Relaxed point defects in TiSn4O10 (P-1)

Each is one defect in a periodic cell, named by the atoms that it adds and removes. Nearby atoms may have rearranged, and its site needn't be the most stable one. Unless it was free, the lattice is the bulk crystal's, which may come from another functional.

One interstitial Cu atom (CuO80Sn32Ti8, charge +1), loosely relaxed in HSE06:
121
Lattice="9.4578 -5.6792 0.0118 9.4711 5.6783 -0.0092 0.011 2.6029 13.1172" pbc="T T T"
O 7.983 -4.514 0.794
O 13.323 -1.725 0.797
O 3.274 1.135 0.767
O 7.984 1.162 0.773
O 12.712 1.164 0.809
O 3.845 -1.672 0.868
O 8.549 -1.658 0.877
O 8.543 4.01 0.856
O 10.793 -3.054 1.75
O 6.123 -2.946 1.823
O 15.091 -0.186 1.848
O 6.144 2.734 1.809
O 10.85 2.787 1.794
O 10.354 5.505 1.846
O 5.646 -0.157 1.861
O 10.32 -0.082 1.881
Cu 11.817 -1.449 2.158
Ti 9.305 -1.758 2.633
Ti 14.34 -1.772 2.63
Ti 4.751 -1.719 2.607
Sn 2.374 1.055 2.604
Sn 7.109 1.098 2.617
Sn 16.543 1.091 2.613
Ti 9.447 3.958 2.601
Sn 11.813 1.239 2.665
O 8.528 -3.312 3.394
O 3.35 -0.555 3.402
O 8.05 -0.563 3.411
O 3.831 2.36 3.354
O 8.559 2.357 3.363
O 13.304 2.405 3.387
O 8.065 5.134 3.388
O 12.859 -0.452 3.466
O 5.672 3.829 4.349
O 10.369 3.847 4.345
O 5.651 -1.827 4.368
O 10.368 -1.823 4.359
O 1.469 1.008 4.435
O 6.203 1.013 4.443
O 15.653 1.003 4.442
O 10.92 1.03 4.465
Sn 4.714 2.184 5.228
Sn 9.448 2.213 5.237
Sn 14.207 2.211 5.242
Sn 7.122 5.036 5.228
Sn 11.837 5.01 5.213
Sn 9.484 -3.467 5.255
Sn 7.085 -0.656 5.253
Sn 11.823 -0.64 5.254
O 3.816 0.529 6.043
O 8.548 0.538 6.039
O 8.014 3.394 6.05
O 8.569 6.23 6.028
O 8.017 -2.292 6.061
O 12.743 -2.289 6.052
O 13.28 0.553 6.053
O 12.752 3.386 6.051
O 10.381 -3.609 7.095
O 6.165 -0.777 7.083
O 10.903 -0.774 7.083
O 5.639 2.072 7.072
O 10.369 2.076 7.078
O 15.114 2.069 7.081
O 6.177 4.909 7.053
O 10.906 4.902 7.055
Sn 7.084 -2.411 7.909
Sn 11.825 -2.407 7.91
Sn 4.727 0.413 7.9
Sn 9.462 0.418 7.896
Sn 14.19 0.414 7.897
Sn 7.085 3.277 7.896
Sn 11.821 3.276 7.896
Sn 9.471 6.089 7.886
O 13.302 -1.255 8.748
O 3.265 1.598 8.673
O 7.988 1.596 8.662
O 12.72 1.598 8.669
O 17.462 1.597 8.67
O 8.546 -1.24 8.757
O 8.555 4.438 8.75
O 13.287 4.439 8.756
O 10.842 -2.532 9.72
O 15.111 0.228 9.744
O 6.126 3.139 9.719
O 15.579 3.147 9.718
O 10.846 3.151 9.712
O 10.381 5.914 9.741
O 5.642 0.236 9.755
O 10.357 0.239 9.756
Ti 9.446 -1.356 10.483
Sn 2.367 1.505 10.499
Sn 7.117 1.491 10.497
Sn 11.818 1.51 10.495
Sn 16.558 1.499 10.495
Ti 4.761 4.323 10.477
Ti 9.476 4.344 10.495
Ti 14.203 4.343 10.494
O 12.813 -0.144 11.242
O 18.014 2.757 11.25
O 8.08 -0.145 11.308
O 3.829 2.77 11.254
O 8.57 2.758 11.255
O 13.277 2.771 11.253
O 8.091 5.546 11.281
O 12.825 5.555 11.293
O 10.354 -1.469 12.23
O 5.639 4.255 12.248
O 10.381 4.253 12.245
O 6.221 1.417 12.336
O 15.668 1.419 12.335
O 15.09 4.249 12.256
O 10.943 7.096 12.327
O 10.946 1.389 12.351
Sn 11.85 -0.355 13
Sn 7.093 -0.263 13.107
Sn 4.757 2.58 13.099
Sn 9.48 2.601 13.103
Sn 14.183 2.59 13.097
Sn 7.117 5.424 13.079
Sn 11.854 5.433 13.096
Sn 9.457 8.253 13.093

One interstitial Cu atom (CuO80Sn32Ti8, atomic moments summing to 0.9 μB), loosely relaxed in HSE06:
121
Lattice="9.4578 -5.6792 0.0118 9.4711 5.6783 -0.0092 0.011 2.6029 13.1172" pbc="T T T"
O 13.282 -1.686 0.749
O 8.009 -4.488 0.793
O 3.276 1.14 0.768
O 7.997 1.155 0.76
O 12.698 1.181 0.805
O 3.845 -1.664 0.864
O 8.558 -1.655 0.869
O 8.555 4.018 0.851
O 10.781 -3.065 1.746
O 6.134 -2.92 1.821
O 15.112 -0.112 1.792
O 6.164 2.701 1.782
O 10.848 2.796 1.8
O 5.647 -0.158 1.86
O 10.31 -0.065 1.881
O 10.366 5.509 1.851
Cu 11.782 -1.459 2.137
Ti 9.317 -1.764 2.629
Ti 14.322 -1.778 2.618
Ti 4.756 -1.72 2.607
Sn 2.388 1.061 2.619
Sn 7.113 1.102 2.613
Sn 16.529 1.085 2.601
Ti 9.442 3.968 2.607
Sn 11.808 1.24 2.668
O 8.516 -3.318 3.392
O 3.348 -0.574 3.404
O 8.057 -0.564 3.406
O 3.798 2.311 3.414
O 8.564 2.359 3.366
O 13.306 2.402 3.385
O 8.067 5.134 3.387
O 12.824 -0.444 3.453
O 5.652 -1.836 4.372
O 10.361 -1.838 4.37
O 1.448 0.983 4.439
O 6.214 0.996 4.444
O 15.655 1.002 4.444
O 5.683 3.804 4.437
O 10.373 3.843 4.352
O 10.911 1.03 4.474
Sn 9.47 -3.486 5.246
Sn 7.091 -0.661 5.243
Sn 11.823 -0.652 5.242
Sn 4.722 2.188 5.228
Sn 9.445 2.211 5.237
Sn 14.207 2.198 5.235
Sn 7.101 5.012 5.22
Sn 11.843 5.006 5.212
O 8.55 0.534 6.045
O 8.552 6.217 6.031
O 8.013 -2.298 6.064
O 12.73 -2.291 6.071
O 3.819 0.524 6.054
O 13.277 0.546 6.056
O 8.037 3.399 6.075
O 12.754 3.379 6.054
O 10.367 -3.615 7.095
O 6.17 -0.782 7.081
O 10.898 -0.773 7.082
O 5.64 2.061 7.085
O 10.375 2.072 7.081
O 15.111 2.069 7.082
O 6.192 4.915 7.079
O 10.908 4.896 7.056
Sn 7.081 -2.413 7.913
Sn 11.817 -2.411 7.908
Sn 4.728 0.408 7.904
Sn 9.461 0.417 7.896
Sn 14.192 0.408 7.897
Sn 7.085 3.272 7.898
Sn 11.826 3.273 7.898
Sn 9.465 6.08 7.881
O 13.299 -1.258 8.748
O 3.261 1.596 8.673
O 7.993 1.596 8.666
O 12.725 1.596 8.671
O 17.462 1.595 8.673
O 8.546 -1.242 8.756
O 8.557 4.435 8.756
O 13.288 4.438 8.756
O 10.841 -2.532 9.718
O 15.112 0.229 9.745
O 6.128 3.138 9.719
O 15.58 3.149 9.718
O 10.849 3.153 9.71
O 10.38 5.918 9.737
O 5.644 0.238 9.755
O 10.361 0.239 9.752
Ti 9.447 -1.353 10.487
Sn 2.368 1.506 10.498
Sn 7.116 1.493 10.496
Sn 11.822 1.517 10.493
Sn 16.56 1.502 10.498
Ti 4.759 4.324 10.477
Ti 9.477 4.349 10.498
Ti 14.203 4.344 10.502
O 12.808 -0.145 11.224
O 8.573 2.762 11.246
O 13.282 2.78 11.249
O 18.022 2.761 11.25
O 8.083 -0.139 11.306
O 3.83 2.769 11.252
O 8.095 5.544 11.281
O 12.823 5.558 11.292
O 10.366 -1.462 12.22
O 5.639 4.258 12.235
O 10.383 4.262 12.237
O 15.096 4.268 12.241
O 6.226 1.424 12.334
O 10.932 1.386 12.332
O 15.674 1.418 12.323
O 10.943 7.104 12.325
Sn 11.862 -0.345 12.999
Sn 7.1 -0.253 13.111
Sn 4.761 2.589 13.104
Sn 9.487 2.604 13.101
Sn 14.192 2.607 13.108
Sn 7.119 5.429 13.089
Sn 11.85 5.444 13.102
Sn 9.466 8.269 13.104

One interstitial Cu atom (CuO80Sn32Ti8, charge -1), relaxed in HSE06:
121
Lattice="9.4578 -5.6792 0.0118 9.4711 5.6783 -0.0092 0.011 2.6029 13.1172" pbc="T T T"
Sn 4.739 0.01 0.002
O 13.346 -1.683 0.845
O 7.966 1.114 0.768
O 12.768 1.127 0.788
O 3.26 1.152 0.767
O 17.177 1.19 0.801
O 3.853 -1.659 0.868
O 8.545 -1.657 0.861
O 8.552 3.831 0.994
Cu 9.462 -3.847 1.228
O 10.981 -2.912 1.843
O 6.102 2.718 1.809
O 10.908 2.687 1.793
O 6.059 -2.877 1.874
O 10.364 -0.163 1.87
O 15.052 -0.171 1.892
O 5.629 -0.136 1.875
O 10.48 5.39 2.09
Ti 14.216 -1.752 2.618
Ti 4.732 -1.727 2.625
Sn 2.451 1.059 2.647
Sn 7.108 1.125 2.628
Sn 11.854 1.1 2.631
Ti 9.505 3.949 2.61
Ti 9.451 -1.636 2.68
Sn 16.465 1.116 2.678
O 8.529 -3.318 3.399
O 8.071 -0.554 3.404
O 12.81 -0.574 3.394
O 3.857 2.346 3.378
O 8.565 2.309 3.419
O 13.303 2.359 3.395
O 8.051 5.152 3.398
O 3.403 -0.548 3.467
O 5.66 -1.845 4.387
O 10.371 -1.832 4.371
O 5.653 3.829 4.359
O 10.392 3.81 4.42
O 1.523 1.04 4.476
O 6.206 0.988 4.453
O 10.955 0.981 4.454
O 15.642 0.993 4.502
Sn 9.463 -3.504 5.23
Sn 7.106 -0.678 5.233
Sn 11.868 -0.675 5.221
Sn 4.748 2.18 5.235
Sn 9.478 2.178 5.231
Sn 7.139 4.985 5.206
Sn 11.83 5.004 5.227
Sn 14.199 2.211 5.252
O 8.027 -2.311 6.048
O 3.834 0.521 6.045
O 8.565 0.516 6.03
O 8.585 6.189 6.023
O 12.765 -2.309 6.057
O 13.3 0.535 6.051
O 8.031 3.369 6.07
O 12.764 3.387 6.066
O 10.936 -0.779 7.048
O 10.379 -3.614 7.078
O 6.186 -0.788 7.062
O 5.666 2.065 7.073
O 10.391 2.066 7.077
O 15.122 2.087 7.087
O 6.195 4.901 7.05
O 10.924 4.901 7.076
Sn 7.127 -2.398 7.911
Sn 11.823 -2.405 7.901
Sn 4.759 0.396 7.881
Sn 9.478 0.405 7.876
Sn 14.226 0.421 7.891
Sn 7.103 3.28 7.902
Sn 11.835 3.266 7.897
Sn 9.481 6.085 7.879
O 3.308 1.595 8.631
O 17.446 1.56 8.62
O 8.57 -1.213 8.701
O 13.316 -1.242 8.747
O 8.008 1.61 8.651
O 12.753 1.603 8.664
O 13.301 4.434 8.731
O 8.565 4.442 8.771
O 10.902 -2.558 9.697
O 5.666 0.23 9.727
O 15.149 0.221 9.732
O 10.392 0.29 9.697
O 6.134 3.142 9.715
O 15.584 3.13 9.688
O 10.877 3.169 9.72
O 10.409 5.907 9.717
Sn 2.438 1.474 10.448
Ti 9.504 -1.318 10.529
Sn 7.129 1.489 10.477
Sn 11.839 1.5 10.484
Sn 16.578 1.492 10.466
Ti 4.749 4.321 10.472
Ti 9.51 4.343 10.503
Ti 14.215 4.315 10.474
O 8.551 -2.858 11.045
O 13.323 2.741 11.24
O 3.863 2.774 11.238
O 8.572 2.78 11.239
O 12.882 5.498 11.249
O 8.057 -0.105 11.331
O 12.891 -0.095 11.268
O 8.149 5.595 11.325
O 10.479 -1.246 12.058
O 10.398 4.233 12.248
O 5.644 4.271 12.247
O 15.067 4.271 12.24
O 15.731 1.435 12.34
O 6.185 1.462 12.31
O 11.087 6.994 12.256
O 11.001 1.461 12.353
Sn 9.46 8.027 12.941
Sn 7.005 -0.191 13.12
Sn 11.934 -0.231 13.07
Sn 9.474 2.583 13.1
Sn 14.242 2.583 13.098
Sn 7.114 5.405 13.109
Sn 11.918 5.379 13.098

One interstitial Na atom (NaO160Sn64Ti16, charge +1), loosely relaxed in r2SCAN:
241
Lattice="9.4778 11.3571 -0.0197 14.19 -5.6795 0.0124 0.0023 8.7547 -13.1382" pbc="T T T"
Sn 14.238 8.773 -13.114
O 3.285 9.891 -12.381
O 8.003 9.91 -12.37
O 8.009 15.598 -12.371
O 12.734 15.591 -12.375
O 17.468 15.591 -12.371
O 12.727 4.242 -12.349
O 3.839 7.079 -12.275
O 8.578 7.083 -12.272
O 13.249 7.119 -12.287
O 12.744 9.925 -12.344
O 17.455 9.912 -12.336
O 8.568 12.763 -12.29
O 13.305 12.769 -12.281
O 18.036 12.757 -12.271
O 8.556 18.433 -12.301
O 17.998 7.065 -12.213
O 15.421 5.611 -11.444
O 6.131 5.809 -11.318
O 10.873 5.812 -11.313
O 0.916 8.524 -11.302
O 5.65 8.591 -11.28
O 10.371 8.601 -11.271
O 6.182 11.488 -11.328
O 10.852 11.502 -11.337
O 15.58 11.495 -11.328
O 20.319 11.482 -11.317
O 5.69 14.266 -11.326
O 10.368 14.27 -11.281
O 15.107 14.276 -11.277
O 19.837 14.275 -11.299
O 10.857 17.148 -11.343
O 15.129 8.541 -11.234
Sn 2.365 9.773 -10.566
Ti 9.469 18.346 -10.563
Sn 11.81 4.146 -10.516
Sn 7.099 4.173 -10.508
Ti 4.746 6.994 -10.534
Ti 9.472 7.004 -10.526
Ti 13.943 6.991 -10.547
Na 16.56 7.009 -10.529
Sn 7.131 9.815 -10.524
Sn 11.806 9.886 -10.519
Sn 16.574 9.926 -10.478
Sn 21.319 9.873 -10.515
Ti 4.995 12.711 -10.522
Ti 9.468 12.693 -10.542
Ti 14.192 12.704 -10.531
Ti 18.949 12.708 -10.522
Sn 11.839 15.526 -10.535
O 3.831 5.426 -9.772
O 8.571 5.432 -9.769
O 17.994 5.482 -9.8
O 8.567 11.101 -9.779
O 13.288 11.112 -9.768
O 22.769 11.104 -9.755
O 8.068 13.874 -9.755
O 12.812 2.525 -9.737
O 13.25 5.438 -9.726
O 3.361 8.19 -9.738
O 8.089 8.185 -9.732
O 12.757 8.202 -9.738
O 18.024 11.177 -9.744
O 12.81 13.877 -9.749
O 17.562 13.896 -9.744
O 17.712 8.395 -9.614
O 0.913 6.93 -8.784
O 5.644 6.92 -8.775
O 10.381 6.927 -8.766
O 15.143 6.945 -8.826
O 5.696 12.573 -8.771
O 10.371 12.606 -8.785
O 15.111 12.611 -8.782
O 19.871 12.613 -8.774
O 6.21 4.096 -8.673
O 10.935 4.091 -8.678
O 15.678 4.096 -8.7
O 6.198 9.764 -8.703
O 10.939 9.777 -8.679
O 15.66 9.796 -8.666
O 20.405 9.764 -8.687
O 10.952 15.452 -8.696
Sn 14.211 -0.389 -7.878
Sn 11.86 2.426 -7.902
Sn 4.73 5.269 -7.902
Sn 9.466 5.273 -7.899
Sn 14.242 5.308 -7.891
Sn 18.893 5.254 -7.925
Sn 2.371 8.083 -7.922
Sn 7.104 8.086 -7.915
Sn 11.816 8.102 -7.883
Sn 16.591 8.159 -7.863
Sn 9.462 10.954 -7.909
Sn 14.19 10.971 -7.901
Sn 18.955 10.97 -7.898
Sn 7.144 13.788 -7.907
Sn 11.84 13.77 -7.926
Sn 16.585 13.77 -7.925
O 12.764 0.79 -7.062
O 3.823 3.6 -7.094
O 8.562 3.607 -7.086
O 13.312 3.632 -7.099
O 3.282 6.449 -7.085
O 8.015 6.452 -7.081
O 12.77 6.473 -7.078
O 17.484 6.476 -7.088
O 3.817 9.279 -7.106
O 8.559 9.281 -7.103
O 13.292 9.287 -7.1
O 8.024 12.137 -7.088
O 12.741 12.134 -7.089
O 17.497 12.141 -7.084
O 8.584 14.978 -7.108
O 18.03 9.336 -7.039
O 6.177 2.307 -6.057
O 10.931 2.323 -6.052
O 15.643 2.305 -6.058
O 19.821 5.153 -6.07
O 6.179 7.984 -6.069
O 15.644 7.989 -6.053
O 20.381 7.994 -6.068
O 10.372 10.827 -6.059
O 15.108 10.836 -6.051
O 10.917 13.663 -6.077
O 15.106 -0.524 -6.027
O 5.633 5.154 -6.045
O 10.381 5.158 -6.049
O 15.128 5.162 -6.043
O 10.91 7.984 -6.049
O 19.871 10.847 -6.05
Sn 4.735 9.165 -5.25
Sn 7.09 0.676 -5.219
Sn 11.834 0.684 -5.212
Sn 16.554 0.67 -5.214
Sn 0.003 3.489 -5.229
Sn 4.727 3.483 -5.237
Sn 9.47 3.491 -5.233
Sn 14.206 3.493 -5.237
Sn 7.088 6.345 -5.23
Sn 11.832 6.348 -5.225
Sn 21.268 6.343 -5.235
Sn 16.573 6.357 -5.22
Sn 9.459 9.165 -5.24
Sn 14.197 9.172 -5.234
Sn 18.964 9.191 -5.216
Sn 11.821 12.027 -5.239
O 3.254 4.659 -4.463
O 7.991 4.665 -4.462
O 12.735 4.669 -4.461
O 17.462 4.669 -4.461
O 7.979 10.34 -4.481
O 12.721 10.344 -4.474
O 17.475 10.358 -4.461
O 12.729 -1.005 -4.445
O 3.823 1.823 -4.369
O 8.569 1.829 -4.37
O 13.298 1.84 -4.361
O 18.015 1.833 -4.365
O 8.554 7.508 -4.377
O 13.296 7.513 -4.373
O 18.036 7.524 -4.378
O 22.746 7.505 -4.389
O 6.124 0.553 -3.395
O 10.867 0.555 -3.389
O 15.576 0.55 -3.395
O 0.901 3.309 -3.37
O 5.641 3.316 -3.378
O 10.385 3.32 -3.375
O 15.111 3.321 -3.373
O 6.116 6.23 -3.406
O 10.857 6.23 -3.407
O 15.595 6.237 -3.406
O 20.308 6.222 -3.413
O 5.638 8.993 -3.387
O 10.368 9.001 -3.38
O 15.115 9.006 -3.379
O 19.861 9.001 -3.367
O 10.848 11.893 -3.43
Ti 9.457 13.074 -2.657
Sn 7.107 -1.097 -2.616
Sn 11.851 -1.092 -2.606
Sn 16.544 -1.103 -2.62
Ti 4.744 1.731 -2.624
Ti 9.482 1.74 -2.619
Ti 14.201 1.742 -2.61
Ti 18.926 1.741 -2.606
Sn 7.096 4.584 -2.628
Sn 11.84 4.586 -2.625
Sn 16.564 4.581 -2.625
Ti 9.468 7.417 -2.622
Ti 14.209 7.425 -2.618
Ti 18.933 7.416 -2.626
Sn 7.096 10.249 -2.641
Sn 11.838 10.256 -2.636
O 3.829 0.157 -1.87
O 8.565 0.164 -1.863
O 17.999 0.153 -1.866
O 8.558 5.836 -1.871
O 13.305 5.839 -1.874
O 18.022 5.838 -1.879
O 22.738 5.824 -1.877
O 12.806 -2.746 -1.809
O 13.307 0.161 -1.838
O 3.353 2.944 -1.838
O 8.091 2.949 -1.842
O 12.82 2.946 -1.823
O 17.548 2.948 -1.818
O 8.069 8.61 -1.836
O 12.821 8.623 -1.833
O 17.559 8.621 -1.834
O 0.902 1.608 -0.921
O 19.809 1.634 -0.853
O 5.641 1.657 -0.864
O 10.373 1.662 -0.862
O 15.114 1.666 -0.857
O 10.37 7.338 -0.878
O 15.108 7.344 -0.87
O 19.825 7.32 -0.873
O 6.222 -1.174 -0.774
O 10.935 -1.179 -0.776
O 15.667 -1.197 -0.761
O 6.191 4.487 -0.786
O 10.947 4.509 -0.783
O 15.679 4.512 -0.778
O 20.389 4.492 -0.788
O 10.944 10.178 -0.799
Sn 2.36 2.76 -0.065
Sn 11.803 -2.868 -0.02
Sn 4.749 -0.022 -0.014
Sn 9.475 -0.007 -0.006
Sn 18.882 -0.043 -0.014
Sn 7.131 2.82 -0.042
Sn 11.844 2.835 -0.01
Sn 16.576 2.838 -0.002
Sn 9.472 5.674 -0.015
Sn 14.207 5.678 -0.01
Sn 18.915 5.655 -0.021
Sn 7.089 8.496 -0.022
Sn 11.841 8.509 -0.019
Sn 16.586 8.508 -0.018
Sn 9.462 11.334 -0.033

One interstitial Na atom (NaO80Sn32Ti8, charge +1), loosely relaxed in HSE06:
121
Lattice="9.4578 -5.6792 0.0118 9.4711 5.6783 -0.0092 0.011 2.6029 13.1172" pbc="T T T"
Sn 9.504 0.003 0.015
O 8.009 -4.504 0.806
O 3.282 1.133 0.771
O 8.019 1.164 0.797
O 12.722 1.155 0.805
O 3.841 -1.677 0.885
O 13.261 -1.691 0.926
O 8.507 -1.641 0.862
O 8.551 4.005 0.853
O 10.694 -3.152 1.694
O 6.14 -2.949 1.833
O 15.135 -0.18 1.824
O 6.169 2.744 1.809
O 10.837 2.714 1.804
O 10.376 5.44 1.844
O 5.65 -0.156 1.858
O 10.389 -0.222 1.898
Ti 9.217 -1.769 2.586
Na 11.828 -1.751 2.61
Ti 4.747 -1.734 2.62
Ti 14.443 -1.722 2.641
Sn 2.358 1.018 2.584
Sn 7.099 1.093 2.621
Sn 16.566 1.092 2.623
Ti 9.453 3.913 2.596
Sn 11.845 1.163 2.659
O 3.806 2.406 3.341
O 8.526 -3.311 3.423
O 8.036 -0.569 3.412
O 3.368 -0.546 3.416
O 8.551 2.341 3.379
O 13.297 2.421 3.386
O 8.065 5.12 3.387
O 12.971 -0.361 3.53
O 10.417 -1.819 4.32
O 10.371 3.847 4.346
O 5.662 -1.834 4.378
O 1.48 1.01 4.431
O 6.183 1.006 4.44
O 15.655 0.994 4.443
O 5.702 3.816 4.365
O 10.924 1.033 4.467
Sn 4.699 2.187 5.217
Sn 9.458 2.213 5.244
Sn 14.211 2.207 5.241
Sn 7.151 5.047 5.242
Sn 11.838 5.009 5.216
Sn 9.516 -3.439 5.259
Sn 7.08 -0.65 5.264
Sn 11.854 -0.599 5.281
O 3.812 0.536 6.05
O 8.543 0.548 6.046
O 8.586 6.251 6.035
O 8.045 -2.269 6.071
O 12.752 -2.271 6.063
O 13.285 0.583 6.104
O 8.035 3.405 6.068
O 12.759 3.389 6.058
O 10.404 -3.608 7.097
O 6.168 -0.778 7.091
O 10.897 -0.779 7.084
O 5.643 2.071 7.065
O 10.384 2.064 7.083
O 15.138 2.073 7.08
O 6.189 4.914 7.062
O 10.906 4.893 7.057
Sn 7.099 -2.409 7.918
Sn 11.837 -2.4 7.925
Sn 4.733 0.417 7.907
Sn 9.46 0.416 7.904
Sn 14.218 0.429 7.924
Sn 7.082 3.274 7.905
Sn 11.829 3.272 7.906
Sn 9.483 6.092 7.894
O 3.279 1.605 8.683
O 7.995 1.6 8.674
O 12.736 1.603 8.686
O 17.475 1.599 8.681
O 8.551 -1.237 8.763
O 13.301 -1.237 8.772
O 8.561 4.437 8.757
O 13.286 4.444 8.764
O 10.842 -2.542 9.723
O 6.126 3.139 9.727
O 10.843 3.138 9.717
O 15.582 3.144 9.722
O 10.396 5.904 9.743
O 5.649 0.23 9.762
O 10.369 0.23 9.76
O 15.122 0.229 9.763
Ti 9.461 -1.359 10.501
Sn 2.371 1.498 10.506
Sn 7.122 1.497 10.509
Sn 11.824 1.496 10.501
Sn 16.563 1.505 10.508
Ti 4.754 4.325 10.503
Ti 9.477 4.327 10.491
Ti 14.207 4.344 10.501
O 8.081 -0.147 11.314
O 12.832 -0.13 11.302
O 3.832 2.772 11.259
O 8.574 2.762 11.278
O 13.271 2.76 11.257
O 18.013 2.76 11.267
O 8.104 5.549 11.281
O 12.837 5.555 11.307
O 10.378 -1.474 12.213
O 6.2 1.394 12.332
O 15.652 1.392 12.342
O 5.66 4.24 12.258
O 15.085 4.214 12.26
O 10.391 4.25 12.255
O 10.952 7.092 12.334
O 10.947 1.393 12.354
Sn 7.069 -0.288 13.095
Sn 11.834 -0.323 13.066
Sn 14.152 2.546 13.098
Sn 4.756 2.575 13.107
Sn 7.143 5.411 13.072
Sn 11.855 5.428 13.111
Sn 9.476 8.26 13.103

One interstitial Na atom (NaO80Sn32Ti8, atomic moments summing to 0.9 μB), loosely relaxed in HSE06:
121
Lattice="9.4578 -5.6792 0.0118 9.4711 5.6783 -0.0092 0.011 2.6029 13.1172" pbc="T T T"
Sn 9.512 0.007 0.018
Sn 11.838 2.837 0.002
Sn 9.47 5.67 -0.007
O 8.031 -4.478 0.8
O 13.228 -1.655 0.844
O 3.288 1.143 0.771
O 8.036 1.159 0.791
O 12.711 1.181 0.801
O 3.837 -1.665 0.88
O 8.513 -1.638 0.859
O 8.558 4.016 0.852
O 10.697 -3.154 1.693
O 6.145 -2.923 1.828
O 15.149 -0.104 1.768
O 6.171 2.694 1.77
O 10.831 2.722 1.809
O 10.389 5.442 1.843
O 5.652 -0.164 1.859
O 10.397 -0.227 1.894
Ti 9.215 -1.78 2.588
Na 11.847 -1.764 2.601
Ti 4.751 -1.739 2.617
Ti 14.397 -1.743 2.625
Sn 2.37 1.021 2.597
Sn 7.096 1.101 2.618
Sn 16.54 1.075 2.605
Ti 9.444 3.928 2.606
Sn 11.835 1.164 2.659
O 8.511 -3.316 3.414
O 3.361 -0.567 3.417
O 8.043 -0.57 3.405
O 3.775 2.346 3.404
O 8.551 2.346 3.384
O 13.297 2.417 3.385
O 8.08 5.127 3.389
O 12.941 -0.347 3.541
O 10.407 -1.833 4.316
O 5.663 -1.842 4.379
O 1.45 0.981 4.432
O 6.195 0.986 4.443
O 15.661 0.996 4.446
O 10.377 3.841 4.351
O 10.909 1.03 4.471
O 5.723 3.792 4.452
Sn 4.714 2.197 5.227
Sn 9.457 2.214 5.248
Sn 14.212 2.194 5.236
Sn 7.127 5.018 5.234
Sn 11.844 5.006 5.219
Sn 9.504 -3.46 5.252
Sn 7.083 -0.657 5.26
Sn 11.846 -0.606 5.281
O 8.541 0.544 6.049
O 8.568 6.24 6.034
O 8.044 -2.276 6.068
O 12.74 -2.271 6.079
O 3.813 0.535 6.059
O 13.277 0.58 6.11
O 8.063 3.408 6.095
O 12.765 3.384 6.058
O 10.393 -3.615 7.097
O 6.171 -0.782 7.092
O 10.887 -0.778 7.086
O 5.649 2.063 7.084
O 10.39 2.059 7.087
O 15.135 2.074 7.083
O 6.202 4.922 7.09
O 10.908 4.891 7.06
Sn 7.098 -2.411 7.915
Sn 11.829 -2.402 7.918
Sn 4.732 0.414 7.906
Sn 9.457 0.415 7.903
Sn 14.218 0.423 7.922
Sn 7.085 3.275 7.907
Sn 11.833 3.27 7.902
Sn 9.473 6.083 7.885
O 3.273 1.603 8.685
O 7.999 1.601 8.68
O 12.742 1.604 8.689
O 17.474 1.597 8.684
O 8.55 -1.239 8.764
O 13.298 -1.242 8.77
O 8.562 4.436 8.766
O 13.287 4.444 8.761
O 10.843 -2.542 9.72
O 6.127 3.138 9.727
O 10.849 3.142 9.714
O 15.584 3.143 9.719
O 10.393 5.908 9.738
O 5.65 0.234 9.761
O 10.372 0.23 9.753
O 15.121 0.229 9.764
Ti 9.466 -1.353 10.505
Sn 2.371 1.498 10.507
Sn 7.12 1.5 10.511
Sn 11.827 1.501 10.501
Sn 16.568 1.503 10.51
Ti 4.749 4.327 10.502
Ti 9.477 4.331 10.501
Ti 14.204 4.341 10.508
O 8.086 -0.14 11.312
O 12.819 -0.141 11.277
O 3.832 2.768 11.259
O 8.576 2.765 11.274
O 13.277 2.771 11.252
O 18.02 2.763 11.265
O 8.11 5.546 11.285
O 12.831 5.555 11.306
O 10.389 -1.468 12.207
O 5.662 4.239 12.243
O 15.093 4.237 12.244
O 10.396 4.255 12.249
O 6.205 1.405 12.334
O 10.919 1.386 12.328
O 15.663 1.396 12.327
O 10.945 7.098 12.331
Sn 7.076 -0.276 13.097
Sn 11.843 -0.306 13.065
Sn 4.76 2.586 13.113
Sn 14.167 2.566 13.111
Sn 7.139 5.416 13.083
